Relaxed structures: Sr2PAt

One point defect at a time was put into Sr2PAt: At-on-P antisite; Sr vacancy; At-on-Sr antisite. The perfect cell has 28 atoms. Its lattice was held, and the atoms relaxed.

A neutral At-on-P antisite in Sr2PAt (R-3m), 28-atom cell, spin-polarized, relaxed in r2SCAN (VASP):
{"group": "R-3", "cell": {"a": 12.064, "c": 24.048}, "sites": [["At", "3a", 0, 0, 0], ["At", "3b", 0, 0, 0.5], ["At", "18f", 0.0536, 0.2342, 0.163], ["P", "18f", 0.0464, 0.238, 0.6667], ["Sr", "6c", 0, 0, 0.2707], ["Sr", "18f", 0.0461, 0.2373, 0.3971], ["Sr", "18f", 0.0554, 0.2682, 0.9315]]}

A neutral At-on-P antisite in Sr2PAt (R-3m), 28-atom cell, spin-polarized, relaxed in PBEsol (VASP):
{"group": "R-3", "cell": {"a": 11.892, "c": 23.722}, "sites": [["At", "3a", 0, 0, 0], ["At", "3b", 0, 0, 0.5], ["At", "18f", 0.054, 0.8203, 0.1629], ["P", "18f", 0.0463, 0.8083, 0.6666], ["Sr", "6c", 0, 0, 0.2701], ["Sr", "18f", 0.046, 0.8087, 0.3978], ["Sr", "18f", 0.0557, 0.7877, 0.931]]}

A neutral Sr vacancy in Sr2PAt (R-3m), 28-atom cell, spin-polarized, relaxed in r2SCAN (VASP):
{"group": "R3", "cell": {"a": 12.064, "c": 24.048}, "sites": [["At", "3a", 0, 0, 0.9291], ["At", "9b", 0.0468, 0.2371, 0.5956], ["At", "9b", 0.1421, 0.7159, 0.9293], ["P", "3a", 0, 0, 0.4298], ["P", "9b", 0.0484, 0.246, 0.0917], ["P", "9b", 0.1434, 0.7152, 0.4295], ["Sr", "3a", 0, 0, 0.6999], ["Sr", "9b", 0.0496, 0.2391, 0.8263], ["Sr", "9b", 0.0531, 0.236, 0.3633], ["Sr", "9b", 0.1412, 0.7145, 0.1599], ["Sr", "9b", 0.1414, 0.7126, 0.6986]]}

A neutral Sr vacancy in Sr2PAt (R-3m), 28-atom cell, spin-polarized, relaxed in PBEsol (VASP):
{"group": "R3", "cell": {"a": 11.892, "c": 23.722}, "sites": [["At", "3a", 0, 0, 0.6422], ["At", "9b", 0.0487, 0.809, 0.3091], ["At", "9b", 0.1437, 0.4295, 0.6424], ["P", "3a", 0, 0, 0.1418], ["P", "9b", 0.0492, 0.8104, 0.8086], ["P", "9b", 0.135, 0.4204, 0.1461], ["Sr", "3a", 0, 0, 0.8722], ["Sr", "9b", 0.0453, 0.8079, 0.5398], ["Sr", "9b", 0.0486, 0.8083, 0.0777], ["Sr", "9b", 0.1438, 0.4271, 0.4111], ["Sr", "9b", 0.1494, 0.4305, 0.8756]]}

A neutral At-on-Sr antisite in Sr2PAt (R-3m), 28-atom cell, spin-polarized, relaxed in r2SCAN (VASP):
{"group": "R3", "cell": {"a": 12.064, "c": 24.048}, "sites": [["At", "3a", 0, 0, 0.1245], ["At", "3a", 0, 0, 0.932], ["At", "9b", 0.0463, 0.2363, 0.5972], ["At", "9b", 0.1405, 0.7191, 0.9308], ["P", "3a", 0, 0, 0.4303], ["P", "9b", 0.0524, 0.2602, 0.0934], ["P", "9b", 0.1411, 0.7114, 0.4307], ["Sr", "3a", 0, 0, 0.7011], ["Sr", "9b", 0.0454, 0.2362, 0.8276], ["Sr", "9b", 0.0587, 0.2358, 0.3634], ["Sr", "9b", 0.1411, 0.7141, 0.6999], ["Sr", "9b", 0.1424, 0.7123, 0.1611]]}

A neutral At-on-Sr antisite in Sr2PAt (R-3m), 28-atom cell, spin-polarized, relaxed in PBEsol (VASP):
{"group": "R3", "cell": {"a": 11.892, "c": 23.722}, "sites": [["At", "3a", 0, 0, 0.4471], ["At", "3a", 0, 0, 0.6392], ["At", "9b", 0.0524, 0.8084, 0.3077], ["At", "9b", 0.1433, 0.4302, 0.6408], ["P", "3a", 0, 0, 0.1411], ["P", "9b", 0.0453, 0.8082, 0.8074], ["P", "9b", 0.1264, 0.4076, 0.1443], ["Sr", "3a", 0, 0, 0.8709], ["Sr", "9b", 0.0455, 0.8088, 0.0764], ["Sr", "9b", 0.0474, 0.8073, 0.5389], ["Sr", "9b", 0.1429, 0.4304, 0.4099], ["Sr", "9b", 0.1553, 0.4308, 0.8751]]}
